Relaxed surfaces of CaP4Be5 (P63mc)

Miller indices refer to the conventional cell with roughly a = 3.7 Å, c = 25.2 Å. A slab's termination, or an adsorbate's site, needn't be the most stable one. Unless it was free, the lattice is the bulk crystal's, which may come from another functional.

A (0001) slab (10 Be, 2 Ca and 8 P atoms), relaxed in r2SCAN with the first 13 atoms held:
20
Lattice="3.6688 0 0 -1.8344 3.1773 0 0 0 38.5464" pbc="T T F"
Be 0 2.118 11.846
Be 0 0 13.331
P 0 2.118 13.972
Ca 1.834 1.059 15.963
P 0 0 17.775
Be 0 2.118 18.437
Be 0 0 20.109
P 0 2.118 20.634
Be 0 2.118 22.686
P 0 0 23.653
Be 1.834 1.059 24.446
Be 0 0 25.93
P 1.834 1.059 26.572
Be 0 0 7.86
P 1.834 1.059 7.961
Be 1.834 1.059 10.032
P 0 0 11.071
Ca 0 2.118 28.498
P 0 0 30.489
Be 1.834 1.059 30.726

A (10-10) slab (40 Be, 8 Ca and 32 P atoms), relaxed in r2SCAN with the first 48 atoms held:
80
Lattice="3.6688 0 0 0 25.1988 0 0 0 29.8474" pbc="T T F"
P 0 1.811 11.746
Be 0 4.145 11.746
P 0 7.689 11.746
Be 0 9.966 11.746
P 0 14.41 11.746
Be 0 16.745 11.746
P 0 20.288 11.746
Be 0 22.565 11.746
Ca 1.834 -0.002 12.805
Be 1.834 8.482 12.805
P 1.834 10.607 12.805
Be 1.834 15.072 12.805
P 1.834 17.269 12.805
Be 1.834 19.321 12.805
Be 0 2.473 13.865
P 0 4.67 13.865
Be 0 6.721 13.865
Ca 0 12.598 13.865
Be 0 21.081 13.865
P 0 23.207 13.865
P 1.834 1.811 14.924
Be 1.834 4.145 14.924
P 1.834 7.689 14.924
Be 1.834 9.966 14.924
P 1.834 14.41 14.924
Be 1.834 16.745 14.924
P 1.834 20.288 14.924
Be 1.834 22.565 14.924
Ca 0 -0.002 15.983
Be 0 8.482 15.983
P 0 10.607 15.983
Be 0 15.072 15.983
P 0 17.269 15.983
Be 0 19.321 15.983
Be 1.834 2.473 17.042
P 1.834 4.67 17.042
Be 1.834 6.721 17.042
Ca 1.834 12.598 17.042
Be 1.834 21.081 17.042
P 1.834 23.207 17.042
P 0 1.811 18.101
Be 0 4.145 18.101
P 0 7.689 18.101
Be 0 9.966 18.101
P 0 14.41 18.101
Be 0 16.745 18.101
P 0 20.288 18.101
Be 0 22.565 18.101
P 0 4.661 7.335
Be 0 2.723 7.988
Be 0 6.44 8.2
P 1.834 1.798 8.517
Be 1.834 4.231 8.529
P 1.834 7.664 8.614
Be 1.834 9.738 8.956
P 0 10.618 9.543
Ca 0 25.167 9.509
Be 0 8.416 9.71
Ca 1.834 12.612 10.609
P 1.834 23.183 10.624
Be 1.834 2.456 10.677
P 1.834 4.683 10.699
Be 1.834 6.743 10.72
Be 1.834 21.213 11.074
Be 1.834 8.613 18.773
P 1.834 17.283 19.149
Be 1.834 19.343 19.128
Ca 1.834 0.013 19.238
P 1.834 10.583 19.224
Be 1.834 15.056 19.171
Be 0 21.016 20.137
Ca 0 12.567 20.338
P 0 23.217 20.305
Be 1.834 22.338 20.891
P 1.834 20.264 21.234
P 1.834 14.397 21.33
Be 1.834 16.83 21.319
Be 0 19.039 21.648
Be 0 15.322 21.86
P 0 17.26 22.513

A (10-11) slab (40 Be, 8 Ca and 32 P atoms), relaxed in r2SCAN with the first 33 atoms held:
80
Lattice="3.6688 0 0 1.8344 25.3983 0 0 0 28.6862" pbc="T T F"
Be 3.669 18.639 11.719
Be 3.669 3.318 11.922
Ca 1.834 11.836 11.929
P 3.669 6.833 12.366
Ca 3.669 24.469 12.454
Be 3.669 9.093 12.65
Be 1.834 20.253 12.99
P 3.669 13.502 13.206
P 1.834 22.362 13.256
Be 1.834 7.488 13.516
Be 3.669 15.818 13.498
Be 3.669 1.393 13.815
P 1.834 9.597 13.782
P 3.669 19.334 13.942
P 3.669 3.573 14.09
Be 3.669 21.593 14.227
Be 3.669 5.609 14.346
Be 1.834 14.026 14.34
P 1.834 16.206 14.615
P 1.834 0.604 14.783
Be 1.834 18.242 14.872
Be 1.834 2.92 15.075
Ca 3.669 11.439 15.081
P 1.834 6.436 15.518
Ca 1.834 24.072 15.607
Be 1.834 8.695 15.803
Be 3.669 19.855 16.143
P 1.834 13.104 16.359
P 3.669 21.964 16.408
Be 3.669 7.09 16.668
Be 1.834 15.421 16.651
P 3.669 9.199 16.934
Be 1.834 0.996 16.967
P 3.669 4.389 7.582
Be 3.669 2.383 7.971
P 1.834 1.401 8.388
Ca 3.669 12.248 8.639
Be 1.834 3.784 8.732
Be 3.669 6.052 8.667
P 1.834 7.212 9.222
Ca 1.834 24.852 9.156
Be 1.834 9.259 9.724
P 1.834 13.855 9.915
P 3.669 22.745 10.016
Be 3.669 20.726 10.274
Be 3.669 7.799 10.429
P 3.669 10.01 10.51
Be 1.834 1.789 10.616
Be 1.834 15.843 10.672
P 1.834 3.995 10.925
P 1.834 19.717 10.852
Be 1.834 22.081 11.074
Be 1.834 6.044 11.227
Be 3.669 14.285 11.153
P 3.669 16.563 11.379
P 3.669 1.007 11.586
P 1.834 18.953 17.022
P 1.834 3.161 17.275
Be 1.834 21.195 17.347
Be 1.834 5.25 17.535
Be 3.669 13.623 17.483
Be 3.669 2.279 17.805
P 3.669 15.86 17.755
P 3.669 0.181 18.023
Be 3.669 17.903 17.964
P 3.669 5.984 18.536
Ca 1.834 10.85 18.539
Ca 3.669 23.668 18.859
Be 3.669 8.258 19.037
Be 1.834 19.399 19.151
Be 1.834 6.831 19.407
P 3.669 12.783 19.529
P 1.834 21.552 19.615
Be 3.669 15.052 19.791
Be 3.669 20.617 20.097
P 1.834 8.641 20.207
Be 1.834 13.573 20.24
P 3.669 18.524 20.159
Be 1.834 17.266 20.419
P 1.834 15.414 21.131

A (21-30) slab (90 Be, 18 Ca and 72 P atoms), relaxed in r2SCAN:
180
Lattice="9.7068 0 0 0 25.1988 0 0 0 26.6287" pbc="T T F"
P 0.769 4.652 7.385
P 2.847 1.872 7.809
Be 0.864 2.653 7.876
P 2.788 7.718 8.021
Ca 4.911 0.008 8.158
Be 2.623 3.975 8.214
Be 1.028 6.463 8.216
P 4.873 10.545 8.199
Be 2.883 9.815 8.33
Ca 6.92 12.654 8.54
P 6.957 4.666 8.562
Be 4.676 8.519 8.571
P 6.927 23.122 8.628
P 9.023 1.815 9.037
P 8.985 14.445 8.983
Be 7.143 2.73 9.142
Be 9.083 4.195 9.092
Be 6.97 21.115 9.075
P 9.075 7.667 9.194
P 8.96 20.337 9.233
Ca 1.407 0.054 9.33
Be 7.26 6.453 9.376
Be 9.031 16.531 9.419
P 1.349 17.219 9.353
Be 9.168 9.745 9.509
P 1.345 10.638 9.486
Be 8.72 22.444 9.488
Be 1.483 8.457 9.616
Ca 3.427 12.551 9.716
Be 1.073 15.222 9.792
P 3.468 23.25 9.798
Be 3.487 2.459 9.861
Be 3.524 6.762 9.865
P 3.566 4.694 9.969
Be 0.813 19.058 10.005
Be 5.548 9.983 10.243
P 5.507 14.395 10.188
Be 3.602 21.268 10.232
P 5.57 1.808 10.255
Be 5.643 4.196 10.303
P 5.613 7.681 10.334
Be 5.56 22.652 10.321
P 5.497 20.315 10.385
P 7.618 10.644 10.63
Ca 7.656 25.166 10.581
Be 7.616 14.992 10.661
Be 5.599 16.473 10.659
P 7.517 17.3 10.656
Be 7.563 19.405 10.686
Be 7.664 8.484 10.779
Ca 9.687 12.623 11.006
Be 0.024 2.49 11.093
P 0.077 4.7 11.134
Be 9.686 21.136 11.133
P 0.043 23.288 11.126
Be 0.055 6.779 11.18
Be 1.999 16.743 11.448
P 2.097 1.816 11.493
Be 2.144 4.138 11.549
Be 2.087 9.978 11.543
P 2.087 14.39 11.462
P 2.084 20.305 11.465
Be 2.109 22.641 11.463
P 2.131 7.715 11.596
Be 4.228 8.498 11.934
P 4.161 10.644 11.86
Be 4.145 15.022 11.897
P 4.066 17.252 11.877
Be 4.17 19.328 11.856
Ca 4.173 25.186 11.881
Be 6.264 2.467 12.324
P 6.315 4.677 12.344
Ca 6.216 12.622 12.291
Be 6.205 21.145 12.289
P 6.263 23.277 12.35
Be 6.258 6.748 12.408
P 8.34 1.811 12.698
Be 8.397 4.132 12.717
P 8.328 7.734 12.746
Be 8.318 10.01 12.721
P 8.308 14.418 12.707
Be 8.258 16.724 12.698
P 8.305 20.346 12.741
Be 8.321 22.627 12.759
Ca 0.714 0.01 13.126
P 0.686 10.626 13.117
Be 0.671 15.07 13.13
P 0.626 17.279 13.063
Be 0.754 8.479 13.153
Be 0.62 19.351 13.167
Be 2.796 2.471 13.499
Be 2.847 6.751 13.462
Ca 2.753 12.61 13.503
Be 2.713 21.078 13.476
P 2.781 23.225 13.512
P 2.841 4.679 13.566
P 4.865 1.819 13.922
Be 4.915 4.124 13.931
P 4.868 7.747 13.887
Be 4.852 10.027 13.87
P 4.834 14.41 13.93
Be 4.777 16.731 13.912
P 4.846 20.333 13.883
Be 4.856 22.61 13.907
Be 6.915 19.347 14.221
Ca 6.958 0.022 14.338
Be 6.968 8.545 14.34
P 6.91 10.677 14.279
Be 6.91 15.067 14.305
P 6.858 17.277 14.285
Be 9.028 2.422 14.732
Ca 9 12.587 14.747
Be 8.945 21.098 14.695
P 9.108 4.653 14.752
Be 9.004 6.728 14.773
P 9.013 23.243 14.769
P 1.336 20.314 15.033
P 1.37 14.416 15.136
Be 1.323 16.737 15.079
Be 1.379 22.577 15.086
P 1.38 1.791 15.167
Be 1.468 4.143 15.181
P 1.383 7.706 15.164
Be 1.357 10.041 15.166
Be 3.411 19.378 15.449
Be 3.487 8.537 15.496
P 3.423 10.688 15.502
Be 3.443 15.089 15.535
P 3.389 17.299 15.495
Ca 3.486 0.023 15.623
Be 5.51 21.084 15.85
Be 5.61 6.806 15.942
Be 5.557 2.392 15.968
Be 7.575 3.874 15.97
P 5.657 4.701 15.973
Ca 5.518 12.567 16.048
P 5.556 23.243 15.999
P 7.677 7.716 16.244
Be 7.614 10.052 16.307
Be 7.53 16.796 16.325
P 7.56 20.28 16.295
P 7.667 1.795 16.44
Be 9.572 8.669 16.397
P 7.604 14.408 16.374
Be 7.626 22.582 16.385
Be 2.653 6.459 16.624
P 9.608 17.294 16.66
Be 2.394 2.623 16.837
P 9.705 10.651 16.831
Be 9.686 15.058 16.768
Be 9.65 19.362 16.763
Ca 0.039 25.15 16.913
Be 1.984 21.056 17.013
Be 4.454 9.845 17.141
Be 4.005 22.345 17.12
P 2.122 23.237 17.143
Be 4.142 3.932 17.21
P 2.117 4.62 17.276
Ca 2.06 12.654 17.299
Be 5.914 19.052 17.253
P 4.213 7.737 17.395
P 4.099 20.267 17.435
Be 6.03 15.329 17.487
Be 4.09 16.795 17.537
P 4.189 1.845 17.646
Be 6.204 8.516 17.554
P 4.151 14.414 17.592
P 6.246 10.522 18.001
Ca 6.254 0.054 18.089
P 6.217 17.265 18.066
Be 8.498 21.119 18.058
Be 0.584 22.415 18.298
Be 0.843 16.575 18.415
Be 2.438 19.062 18.413
P 8.301 23.144 18.43
Ca 8.263 12.607 18.471
P 0.679 20.317 18.607
P 0.619 14.471 18.82
Be 2.603 15.253 18.753
P 2.698 17.252 19.244
